Relaxed structures from a DFT study of Ni (Fm-3m); in shear on (001) along [100]

They can include metastable forms, forms that only their symmetry keeps from distorting, and reference structures, such as a clean host or a free molecule. Many lattices were held, and may come from another functional.

The crystal (Ni, net moment 0.6 μB), relaxed in PBEsol with the lattice free:
{"group": "Fm-3m", "cell": {"a": 3.465}, "sites": [["Ni", "4a", 0, 0, 0]]}

The crystal (Ni, net moment 0.6 μB), relaxed in PBEsol with its shear strain held at 1.4% and its other strains free:
{"group": "C2/m", "cell": {"a": 3.466, "b": 3.464, "c": 2.434, "beta": 134.59}, "sites": [["Ni", "2a", 0, 0, 0]]}

The crystal (Ni, net moment 0.6 μB), relaxed in PBEsol with its shear strain held at 3.5% and its other strains free:
{"group": "C2/m", "cell": {"a": 3.469, "b": 3.455, "c": 2.413, "beta": 133.92}, "sites": [["Ni", "2a", 0, 0, 0]]}

The crystal (Ni, net moment 0.6 μB), relaxed in PBEsol with its shear strain held at 7% and its other strains free:
{"group": "C2/m", "cell": {"a": 3.483, "b": 3.424, "c": 2.386, "beta": 132.76}, "sites": [["Ni", "2a", 0, 0, 0]]}

The crystal (Ni, net moment 0.6 μB), relaxed in PBEsol with its shear strain held at 10.5% and its other strains free:
{"group": "C2/m", "cell": {"a": 3.514, "b": 3.367, "c": 2.371, "beta": 131.63}, "sites": [["Ni", "2a", 0, 0, 0]]}

The crystal (Ni, net moment 0.6 μB), relaxed in PBEsol with its shear strain held at 14% and its other strains free:
{"group": "C2/m", "cell": {"a": 3.575, "b": 3.272, "c": 2.373, "beta": 130.62}, "sites": [["Ni", "2a", 0, 0, 0]]}

The crystal (Ni, net moment 0.6 μB), relaxed in PBEsol with its shear strain held at 12.25% and its other strains free:
{"group": "C2/m", "cell": {"a": 3.54, "b": 3.325, "c": 2.37, "beta": 131.09}, "sites": [["Ni", "2a", 0, 0, 0]]}

The crystal (Ni, net moment 0.7 μB), relaxed in r2SCAN with the lattice free:
{"group": "Fm-3m", "cell": {"a": 3.476}, "sites": [["Ni", "4a", 0, 0, 0]]}

The crystal (Ni, net moment 0.7 μB), relaxed in r2SCAN with its shear strain held at 1.4% and its other strains free:
{"group": "Immm", "cell": {"a": 2.441, "b": 2.476, "c": 3.474}, "sites": [["Ni", "2a", 0, 0, 0]]}

The crystal (Ni, net moment 0.7 μB), relaxed in r2SCAN with its shear strain held at 3.5% and its other strains free:
{"group": "C2/m", "cell": {"a": 3.479, "b": 3.466, "c": 2.42, "beta": 133.93}, "sites": [["Ni", "2a", 0, 0, 0]]}

The crystal (Ni, net moment 0.7 μB), relaxed in r2SCAN with its shear strain held at 7% and its other strains free:
{"group": "C2/m", "cell": {"a": 3.492, "b": 3.437, "c": 2.393, "beta": 132.76}, "sites": [["Ni", "2a", 0, 0, 0]]}

The crystal (Ni, net moment 0.7 μB), relaxed in r2SCAN with its shear strain held at 10.5% and its other strains free:
{"group": "C2/m", "cell": {"a": 3.522, "b": 3.382, "c": 2.377, "beta": 131.6}, "sites": [["Ni", "2a", 0, 0, 0]]}

The crystal (Ni, net moment 0.7 μB), relaxed in r2SCAN with its shear strain held at 14% and its other strains free:
{"group": "C2/m", "cell": {"a": 3.578, "b": 3.295, "c": 2.376, "beta": 130.58}, "sites": [["Ni", "2a", 0, 0, 0]]}

The crystal (Ni, net moment 0.7 μB), relaxed in r2SCAN with its shear strain held at 17.5% and its other strains free:
{"group": "C2/m", "cell": {"a": 3.707, "b": 3.111, "c": 2.411, "beta": 129.99}, "sites": [["Ni", "2a", 0, 0, 0]]}

The crystal (Ni, net moment 0.7 μB), relaxed in r2SCAN with its shear strain held at 12.25% and its other strains free:
{"group": "C2/m", "cell": {"a": 3.548, "b": 3.342, "c": 2.375, "beta": 131.09}, "sites": [["Ni", "2a", 0, 0, 0]]}

The crystal (Ni, net moment 0.7 μB), relaxed in RPBE with the lattice free:
{"group": "Fm-3m", "cell": {"a": 3.554}, "sites": [["Ni", "4a", 0, 0, 0]]}

The crystal (Ni, net moment 0.7 μB), relaxed in RPBE with its shear strain held at 1.4% and its other strains free:
{"group": "C2/m", "cell": {"a": 3.554, "b": 3.552, "c": 2.496, "beta": 134.59}, "sites": [["Ni", "2a", 0, 0, 0]]}

The crystal (Ni, net moment 0.7 μB), relaxed in RPBE with its shear strain held at 3.5% and its other strains free:
{"group": "C2/m", "cell": {"a": 3.557, "b": 3.544, "c": 2.474, "beta": 133.92}, "sites": [["Ni", "2a", 0, 0, 0]]}

The crystal (Ni, net moment 0.7 μB), relaxed in RPBE with its shear strain held at 7% and its other strains free:
{"group": "C2/m", "cell": {"a": 3.57, "b": 3.513, "c": 2.446, "beta": 132.74}, "sites": [["Ni", "2a", 0, 0, 0]]}

The crystal (Ni, net moment 0.6 μB), relaxed in RPBE with its shear strain held at 10.5% and its other strains free:
{"group": "C2/m", "cell": {"a": 3.605, "b": 3.453, "c": 2.432, "beta": 131.63}, "sites": [["Ni", "2a", 0, 0, 0]]}

The crystal (Ni, net moment 0.6 μB), relaxed in RPBE with its shear strain held at 14% and its other strains free:
{"group": "C2/m", "cell": {"a": 3.667, "b": 3.359, "c": 2.433, "beta": 130.65}, "sites": [["Ni", "2a", 0, 0, 0]]}

The crystal (Ni, net moment 0.6 μB), relaxed in RPBE with its shear strain held at 17.5% and its other strains free:
{"group": "C2/m", "cell": {"a": 3.826, "b": 3.13, "c": 2.486, "beta": 130.13}, "sites": [["Ni", "2a", 0, 0, 0]]}

The crystal (Ni, net moment 0.6 μB), relaxed in RPBE with its shear strain held at 12.25% and its other strains free:
{"group": "C2/m", "cell": {"a": 3.631, "b": 3.41, "c": 2.431, "beta": 131.11}, "sites": [["Ni", "2a", 0, 0, 0]]}
